Relaxed point defects in CuMgZn2AlSe2S3 (C2221)

Each is one defect in a periodic cell, named by the atoms that it adds and removes. Nearby atoms may have rearranged, and its site needn't be the most stable one. Unless it was free, the lattice is the bulk crystal's, which may come from another functional.

As in place of one Se atom (Al8AsCu8Mg8S24Se15Zn16, charge +1), relaxed in r2SCAN:
80
Lattice="0 0 11.1209 0 10.9802 5.5605 -13.6906 2.745 0" pbc="T T T"
Se -8.445 4.016 1.336
S -13.648 4.125 1.376
Se -5.385 1.283 1.473
Zn -3.414 5.651 2.6
Zn -6.919 2.724 2.667
Cu -12.429 2.711 2.792
Al -1.156 2.691 2.778
Mg -9.925 5.492 2.779
Se -5.55 4.594 3.685
S -2.483 1.366 4.071
S -2.338 6.899 4.139
S -13.665 6.794 4.173
Se -8.453 6.985 4.206
S -11.226 4.074 4.274
S -11.243 9.595 4.277
Mg -3.797 2.885 5.42
Zn -6.982 5.624 5.522
Mg -3.829 8.286 5.528
Zn -9.79 2.748 5.565
Al -12.444 5.476 5.583
Cu -1.194 5.455 5.597
Al -12.467 10.986 5.581
Zn -6.9 10.994 5.581
Cu -1.271 10.98 5.572
Zn -9.87 8.293 5.65
Se -5.352 1.442 6.833
S -0.029 1.41 6.938
Se -8.254 4.091 6.898
Se -5.378 6.816 6.907
S -11.231 6.876 6.903
S -11.209 12.356 6.867
S -2.495 4.16 7.016
Se -8.273 9.558 6.987
S -13.684 9.657 6.981
S -2.482 9.629 7.062
Al -1.247 2.745 8.323
Cu -12.435 2.758 8.303
Zn -6.787 2.755 8.317
Mg -9.824 5.489 8.338
Zn -3.917 5.483 8.331
Zn -6.787 8.189 8.365
Al -1.243 8.226 8.358
Cu -12.429 8.25 8.365
Zn -3.901 10.891 8.425
Mg -9.837 10.998 8.36
S -2.475 1.344 9.627
S -2.487 6.803 9.645
Se -5.383 4.142 9.739
S -13.686 6.802 9.707
S -0.014 9.552 9.743
S -11.22 4.101 9.773
Se -8.262 6.871 9.782
S -11.191 9.591 9.826
Se -8.255 12.403 9.769
Se -5.347 9.496 9.856
Zn -9.868 2.685 11.038
Mg -3.844 2.688 11.134
Al -12.446 5.482 11.096
Cu -1.208 5.511 11.093
Zn -9.783 8.229 11.124
Al -12.433 10.987 11.116
Zn -6.847 10.952 11.132
Cu -1.281 10.966 11.121
Zn -6.914 5.39 11.174
Mg -3.762 8.057 11.274
S -11.233 6.897 12.399
S -11.195 12.376 12.423
S -2.357 4.059 12.532
Se -8.266 9.544 12.513
S -13.674 9.674 12.512
S -2.487 9.613 12.619
As -5.591 6.435 12.949
Zn -3.903 11.056 13.838
Cu -12.429 8.238 13.899
Al -1.151 8.299 13.913
Mg -9.861 10.953 13.903
Zn -6.845 8.241 14.012
Se -5.386 9.729 15.259
S -13.657 12.356 15.313
Se -8.282 12.39 15.265

As in place of one Se atom (Al18AsCu18Mg18S54Se35Zn36, charge -1), relaxed in r2SCAN:
180
Lattice="13.6906 8.2351 0 13.6906 -8.2351 0 0 0 -16.6814" pbc="T T T"
Mg 9.869 -5.486 -16.675
Al 14.914 -5.493 -16.677
Zn 6.801 -2.774 -16.674
Zn 17.582 -2.745 -16.675
Zn 3.89 -0.002 -16.679
Mg 9.864 -0.006 -16.674
Al 14.938 0.006 -16.678
Cu 26.112 -0.007 -16.671
Cu 12.441 2.75 -16.676
Zn 6.814 2.761 -16.678
Zn 17.606 2.753 -16.679
Mg 9.862 5.525 -16.678
Zn 20.562 0.063 -16.612
S 16.153 -4.096 -15.383
S 2.459 -1.339 -15.381
S 16.174 1.399 -15.381
S 13.679 -6.809 -15.291
Se 8.298 -1.422 -15.285
Se 19.067 -1.423 -15.314
S 13.698 -1.31 -15.289
Se 5.389 1.335 -15.3
As 22.026 1.351 -15.319
Se 8.303 4.087 -15.282
Se 19.071 4.081 -15.278
S 13.704 4.164 -15.286
S 11.243 -4.069 -15.198
S 24.922 -1.365 -15.181
S 11.22 1.398 -15.201
Zn 23.431 0.059 -13.967
Zn 20.654 2.678 -13.968
Al 12.435 -5.495 -13.891
Mg 17.51 -5.484 -13.902
Zn 9.793 -2.763 -13.898
Cu 14.945 -2.74 -13.899
Zn 20.573 -2.708 -13.902
Cu 1.241 0.007 -13.899
Zn 6.881 -0.004 -13.906
Al 12.456 0.002 -13.897
Mg 17.542 0.005 -13.899
Cu 14.957 2.742 -13.898
Zn 9.796 2.752 -13.907
Al 12.457 5.484 -13.899
Mg 17.507 5.491 -13.907
S 11.216 -1.394 -12.601
S 24.921 1.337 -12.585
S 11.22 4.082 -12.595
S 13.691 -4.165 -12.51
Se 8.291 -4.056 -12.506
Se 19.079 -4.069 -12.507
Se 5.382 -1.324 -12.502
Se 22.002 -1.342 -12.5
S 13.695 1.324 -12.508
Se 8.299 1.419 -12.52
Se 19.08 1.436 -12.499
S 13.693 6.809 -12.502
S 16.17 -1.394 -12.421
S 2.471 1.349 -12.419
S 16.167 4.092 -12.412
Mg 9.862 -5.49 -11.148
Al 14.92 -5.487 -11.125
Zn 6.817 -2.736 -11.124
Cu 12.435 -2.747 -11.121
Zn 17.586 -2.743 -11.121
Zn 3.889 0.002 -11.121
Mg 9.866 0.001 -11.125
Al 14.933 0.001 -11.123
Zn 20.504 0.006 -11.149
Cu 26.137 0 -11.107
Cu 12.442 2.743 -11.113
Zn 17.59 2.734 -11.121
Zn 6.811 2.759 -11.126
Mg 9.87 5.491 -11.121
Al 14.927 5.489 -11.122
S 16.16 -4.09 -9.824
S 2.469 -1.344 -9.818
S 16.154 1.401 -9.811
S 13.699 -6.806 -9.719
Se 8.302 -1.401 -9.712
Se 19.08 -1.41 -9.739
S 13.689 -1.317 -9.734
Se 5.389 1.337 -9.74
Se 21.992 1.335 -9.725
Se 8.304 4.075 -9.714
Se 19.078 4.085 -9.733
S 13.691 4.172 -9.724
S 11.215 -4.095 -9.642
S 24.913 -1.347 -9.632
S 11.22 1.396 -9.639
Al 12.45 -5.489 -8.341
Mg 17.511 -5.485 -8.346
Zn 9.798 -2.746 -8.345
Cu 14.942 -2.741 -8.349
Zn 20.568 -2.737 -8.342
Cu 1.255 0.002 -8.333
Zn 6.878 0.011 -8.338
Al 12.457 -0.001 -8.341
Mg 17.515 0.003 -8.343
Zn 23.486 0.006 -8.346
Zn 9.8 2.744 -8.342
Cu 14.938 2.748 -8.333
Zn 20.573 2.75 -8.344
Al 12.454 5.49 -8.334
Mg 17.51 5.492 -8.339
S 13.692 -4.166 -6.955
Se 8.304 -4.071 -6.956
S 11.219 -1.398 -7.043
Se 21.994 -1.328 -6.957
S 24.908 1.347 -7.037
Se 8.304 1.418 -6.955
S 11.216 4.09 -7.036
Se 19.078 -4.077 -6.944
S 16.163 -1.399 -6.864
Se 5.387 -1.326 -6.942
S 2.48 1.349 -6.859
S 13.685 1.322 -6.946
Se 19.08 1.418 -6.942
S 16.163 4.093 -6.856
S 13.691 6.812 -6.946
Mg 9.864 -5.494 -5.554
Al 14.926 -5.489 -5.566
Zn 6.813 -2.742 -5.557
Cu 12.441 -2.744 -5.564
Zn 17.584 -2.743 -5.559
Zn 3.891 -0.001 -5.557
Mg 9.876 0.005 -5.562
Al 14.927 0 -5.563
Zn 20.507 0.006 -5.554
Cu 26.128 -0.002 -5.554
Zn 6.809 2.743 -5.558
Cu 12.438 2.747 -5.552
Zn 17.586 2.747 -5.556
Mg 9.868 5.493 -5.555
Al 14.925 5.49 -5.557
S 16.162 -4.092 -4.266
S 2.471 -1.347 -4.259
S 16.157 1.401 -4.266
S 13.698 -6.809 -4.178
Se 8.302 -1.399 -4.171
Se 19.077 -1.415 -4.182
S 13.69 -1.317 -4.174
Se 5.383 1.333 -4.174
Se 21.991 1.333 -4.152
Se 8.305 4.064 -4.17
Se 19.083 4.078 -4.176
S 13.689 4.173 -4.166
S 11.222 -4.089 -4.088
S 24.909 -1.347 -4.076
S 11.223 1.398 -4.075
Al 12.456 -5.493 -2.784
Mg 17.503 -5.489 -2.774
Zn 9.795 -2.741 -2.786
Cu 14.942 -2.743 -2.787
Zn 20.577 -2.747 -2.783
Cu 1.248 -0.001 -2.779
Zn 6.878 0.003 -2.774
Al 12.459 0.001 -2.773
Mg 17.51 0.004 -2.779
Zn 23.479 -0.007 -2.756
Zn 9.801 2.747 -2.776
Cu 14.944 2.75 -2.779
Al 12.449 5.491 -2.772
Mg 17.516 5.49 -2.775
Zn 20.562 2.739 -2.749
S 11.217 -1.395 -1.482
S 24.923 1.349 -1.497
S 11.211 4.095 -1.473
S 13.693 -4.168 -1.396
Se 8.306 -4.053 -1.416
Se 19.075 -4.078 -1.39
Se 5.389 -1.328 -1.38
Se 21.973 -1.344 -1.413
S 13.693 1.324 -1.387
Se 8.302 1.419 -1.394
Se 19.064 1.403 -1.386
S 13.686 6.812 -1.388
S 16.159 -1.4 -1.303
S 2.466 1.344 -1.297
S 16.165 4.094 -1.301
Cu 12.45 -2.736 -0.004
Al 14.925 5.489 -0.002
